Relaxed structures: Fm-3m NaCl(100) on Fd-3m MgAl2O4(100)

2 cells of NaCl(100) on 1 of MgAl2O4(100), with [010] along [011]; the film is strained by +2.7% and +2.7% in the plane and −0.9% along its normal. The learned potential PET-MAD placed the film on the substrate, for up to three pairs of terminations. DFT then relaxed up to 6 Å on each side of the interface, with the rest of the substrate held and the rest of the film rigid, and the same atoms of each slab alone.

The interface (18 Al, 14 Cl, 9 Mg, 14 Na and 36 O atoms), relaxed in r2SCAN+rVV10:
91
Lattice="5.7005 0 0 0 5.7005 0 0 0 50.4" pbc="T T F"
O 1.285 3.203 6.646
O 4.088 4.568 7.194
Al 5.66 3.941 7.279
Mg 2.751 3.095 7.817
O 5.614 1.124 8.89
Al 4.183 5.614 8.929
O 2.785 1.272 8.996
O 0.094 4.374 9.02
Al 1.347 0.054 9.254
O 2.715 4.439 9.266
Mg 0.008 2.702 10.06
O 4.086 0.012 10.939
O 1.56 0.078 11.058
Al 2.87 1.448 11.082
Al 2.835 4.282 11.103
O 1.573 2.844 11.206
O 4.125 2.849 11.183
Mg 5.639 5.698 12.105
O 2.85 1.578 12.996
O 2.85 4.122 12.996
Al 1.425 2.85 13.105
Al 4.275 2.85 13.105
O 0 1.578 13.213
O 0 4.122 13.213
Mg 2.85 0 14.113
O 1.272 2.85 15.012
O 4.429 2.85 15.012
Al 0 1.425 15.12
Al 0 4.275 15.12
O 1.272 0 15.229
O 4.429 0 15.229
Mg 2.85 2.85 16.128
O 0 1.272 17.027
O 0 4.429 17.027
Al 1.425 0 17.136
Al 4.275 0 17.136
O 2.85 1.272 17.244
O 2.85 4.429 17.244
Mg 0 2.85 18.143
O 1.578 0 19.043
O 4.122 0 19.043
Al 2.85 1.425 19.151
Al 2.85 4.275 19.151
O 1.578 2.85 19.259
O 4.122 2.85 19.259
Mg 5.699 5.635 20.153
O 2.857 1.566 21.056
O 2.851 4.131 21.084
O 5.641 1.56 21.187
Al 1.427 2.831 21.156
Al 4.256 2.87 21.176
O 0.004 4.078 21.31
Mg 2.954 0.017 22.254
Al 5.638 1.33 22.982
O 1.273 2.706 22.996
O 4.433 2.781 23.218
O 1.281 0.075 23.301
Al 0.076 4.179 23.304
O 4.574 5.599 23.322
Mg 2.682 2.776 24.405
O 1.03 4.048 25.066
Al 1.594 5.678 25.093
O 2.746 1.154 25.369
Cl 0.427 0.645 27.149
Na 0.518 3.453 27.162
Cl 3.443 3.753 27.214
Na 3.483 0.909 27.37
Na 0.566 0.697 30.006
Cl 3.407 0.77 30.037
Cl 0.563 3.553 29.962
Na 3.41 3.627 29.969
Cl 0.561 0.734 32.755
Na 3.411 0.734 32.755
Na 0.561 3.584 32.755
Cl 3.411 3.584 32.755
Na 0.561 0.734 35.506
Cl 3.411 0.734 35.506
Cl 0.561 3.584 35.506
Na 3.411 3.584 35.506
Cl 0.561 0.734 38.258
Na 3.411 0.734 38.258
Na 0.561 3.584 38.258
Cl 3.411 3.584 38.258
Na 0.575 0.741 41.03
Cl 3.413 0.733 40.999
Cl 0.562 3.584 40.999
Na 3.425 3.591 41.03
Na 3.417 0.736 43.712
Na 0.567 3.586 43.712
Cl 0.565 0.733 43.813
Cl 3.416 3.584 43.813

The strained slab of Fm-3m NaCl(100) alone (14 Cl and 14 Na atoms), relaxed in r2SCAN+rVV10:
28
Lattice="5.7005 0 0 0 5.7005 0 0 0 30.24" pbc="T T F"
Cl 0.56 0.719 6.813
Cl 3.41 3.569 6.813
Na 3.411 0.719 6.913
Na 0.56 3.57 6.913
Na 0.559 0.719 9.599
Cl 3.408 0.718 9.629
Cl 0.558 3.569 9.629
Na 3.409 3.569 9.599
Cl 0.557 0.719 12.369
Na 3.407 0.719 12.369
Na 0.557 3.569 12.369
Cl 3.407 3.569 12.369
Na 0.557 0.719 15.121
Cl 3.407 0.719 15.121
Cl 0.557 3.569 15.121
Na 3.407 3.569 15.121
Cl 0.557 0.719 17.872
Na 3.407 0.719 17.872
Na 0.557 3.569 17.872
Cl 3.407 3.569 17.872
Na 0.571 0.726 20.644
Cl 3.408 0.718 20.614
Cl 0.558 3.569 20.614
Na 3.421 3.576 20.644
Na 3.412 0.721 23.326
Na 0.562 3.571 23.326
Cl 0.561 0.718 23.427
Cl 3.411 3.569 23.427
